Relaxed crystal structures

NaAlTe2 (I-4m2), relaxed in r2SCAN+rVV10:
{"group": "I-4m2", "cell": {"a": 4.1, "c": 14.329}, "sites": [["Na", "2a", 0, 0, 0], ["Al", "2d", 0, 0.5, 0.75], ["Te", "4e", 0, 0, 0.3646]]}

Na2CdSnTe4 (I-42m), relaxed in r2SCAN+rVV10:
{"group": "I-42m", "cell": {"a": 8.263, "c": 7.207}, "sites": [["Na", "4c", 0, 0.5, 0], ["Cd", "2b", 0, 0, 0.5], ["Sn", "2a", 0, 0, 0], ["Te", "8i", 0.1859, 0.1859, 0.2388]]}

Na2CaSnTe4 (I-42m), relaxed in r2SCAN+rVV10:
{"group": "I-42m", "cell": {"a": 8.02, "c": 7.758}, "sites": [["Na", "4c", 0, 0.5, 0], ["Ca", "2b", 0, 0, 0.5], ["Sn", "2a", 0, 0, 0], ["Te", "8i", 0.197, 0.197, 0.2083]]}
